Relaxed point defects in CdSiAs2 (I-42d)

Each is one defect in a periodic cell, named by the atoms that it adds and removes. Nearby atoms may have rearranged, and its site needn't be the most stable one. Unless it was free, the lattice is the bulk crystal's, which may come from another functional.

One interstitial H atom (As24Cd12HSi12, charge +1), relaxed in r2SCAN+rVV10:
49
Lattice="-8.8463 2.9488 -5.4436 -2.9488 8.8463 5.4436 2.9488 8.8463 -5.4436" pbc="T T T"
Cd -5.866 8.826 -8.173
Si -2.847 11.708 -8.114
Cd -6.295 15 -7.879
As -7.342 7.118 -6.803
As -4.391 10.522 -6.802
As -7.384 12.965 -6.764
Si -5.785 5.926 -5.526
Cd -8.769 8.873 -5.466
Cd -2.901 8.84 -5.417
Cd 2.868 8.85 -5.421
Si -5.838 11.785 -5.446
Cd -8.849 14.728 -5.41
As -6.944 4.284 -4.197
As 1.239 7.338 -4.055
As -4.62 7.359 -4.074
As -7.093 10.328 -4.083
As -1.211 10.33 -4.062
As -4.616 13.27 -4.093
As -7.107 16.205 -4.093
H -7.399 5.34 -3.18
Cd -2.907 5.876 -2.73
Si -5.88 8.834 -2.75
Si -0.007 8.82 -2.73
Cd -8.835 11.774 -2.734
Cd -2.933 11.797 -2.71
Si -5.855 14.738 -2.746
Cd -2.94 17.692 -2.691
As -1.47 1.731 -1.357
As -7.351 7.609 -1.357
As -1.465 7.588 -1.36
As -4.406 10.067 -1.375
As -7.315 13.473 -1.404
As -1.442 13.497 -1.363
As -4.393 4.195 -1.347
As -10.32 10.118 -1.329
As -4.402 15.971 -1.348
Si -2.941 2.951 0.006
Cd -5.867 5.906 0.012
Si -2.939 8.838 -0.016
Si -8.839 8.853 -0.003
Cd -5.84 11.79 -0.006
Si -2.925 14.724 -0.015
As -1.746 4.533 1.289
As -7.554 10.301 1.34
As -4.196 7.407 1.367
As -1.701 10.297 1.364
As -4.15 13.255 1.361
Si -2.966 5.946 2.724
Si -2.923 11.778 2.714

One interstitial H atom (As24Cd12HSi12, charge -1), loosely relaxed in r2SCAN+rVV10:
49
Lattice="-8.8463 2.9488 -5.4436 -2.9488 8.8463 5.4436 2.9488 8.8463 -5.4436" pbc="T T T"
H -4.351 10.624 -9.321
Si -3.365 11.432 -8.51
Cd -5.894 8.925 -8.063
As -7.372 7.16 -6.795
As -7.341 13.039 -6.755
As -4.417 10.504 -6.59
Si -5.879 5.954 -5.436
Cd -8.827 8.885 -5.417
Si -5.887 11.809 -5.369
Cd -8.779 14.797 -5.396
Cd -2.851 8.834 -5.297
As -7.177 4.498 -4.165
As 1.289 7.428 -4.074
As -4.648 13.324 -4.051
As -4.625 7.377 -4.034
As -7.139 10.346 -4.012
As -1.167 10.379 -4.04
As -7.105 16.291 -4.016
Cd -8.868 5.906 -2.742
Si -5.89 8.841 -2.699
Si 0.031 8.868 -2.705
Cd -8.852 11.842 -2.676
Cd -2.936 11.828 -2.717
Si -5.874 14.789 -2.693
Cd -3.035 5.808 -2.582
As -4.562 3.993 -1.493
As -1.499 1.753 -1.404
As -7.339 7.546 -1.364
As -1.471 7.609 -1.377
As -10.285 10.073 -1.36
As -4.402 10.101 -1.348
As -7.349 13.547 -1.334
As -1.441 13.523 -1.341
As -4.38 16.022 -1.328
Si -2.992 3.015 -0.079
Cd -5.79 5.798 -0.077
Si -8.781 8.823 -0.025
Si -2.922 8.856 -0.004
Cd -5.832 11.856 0.02
Si -2.903 14.783 0.022
As -1.711 4.434 1.337
As -4.166 7.361 1.342
As -7.526 10.3 1.293
As -1.692 10.352 1.36
As -4.157 13.341 1.403
Si -2.918 5.902 2.709
Cd -5.862 8.844 2.693
Si -2.944 11.816 2.715
Cd -2.946 8.897 5.353

One interstitial H atom (As24Cd12HSi12, atomic moments summing to 0.5 μB), loosely relaxed in r2SCAN+rVV10:
49
Lattice="-8.8463 2.9488 -5.4436 -2.9488 8.8463 5.4436 2.9488 8.8463 -5.4436" pbc="T T T"
H -4.3 10.828 -9.283
Si -3.218 11.577 -8.4
Cd -5.885 8.9 -8.125
Cd -5.965 14.784 -8.138
As -7.372 7.172 -6.82
As -7.36 13.02 -6.773
As -4.429 10.511 -6.65
Si -5.866 5.971 -5.487
Cd -8.768 2.956 -5.394
Cd -2.86 8.817 -5.351
Cd -8.828 8.865 -5.419
Si -5.909 11.794 -5.383
Cd -8.803 14.771 -5.414
As -7.122 4.584 -4.084
As -4.641 7.391 -4.056
As 1.247 7.407 -4.075
As -4.656 13.304 -4.08
As -7.112 16.264 -4.054
As -7.158 10.337 -4.022
As -1.205 10.363 -4.049
Si -5.899 8.85 -2.707
Si 0.001 8.85 -2.707
Cd -8.871 11.832 -2.691
Cd -2.957 11.825 -2.722
Si -5.886 14.769 -2.716
Cd -3.002 5.85 -2.637
As -4.491 4.029 -1.483
As -7.327 7.547 -1.358
As -1.478 7.596 -1.36
As -10.285 10.071 -1.352
As -4.409 10.096 -1.353
As -7.356 13.526 -1.357
As -1.45 1.701 -1.344
As -1.452 13.507 -1.349
As -4.393 15.997 -1.348
Cd -5.799 5.799 -0.056
Si -2.966 2.977 -0.044
Si -8.786 8.813 -0.029
Si -2.936 8.853 -0.007
Cd -5.849 11.841 0.005
Si -2.92 14.754 0.008
As -1.724 4.443 1.343
As -4.174 7.358 1.341
As -7.54 10.291 1.301
As -1.704 10.341 1.355
As -4.175 13.309 1.396
Si -2.936 5.905 2.721
Cd -5.861 8.839 2.713
Si -2.942 11.8 2.721
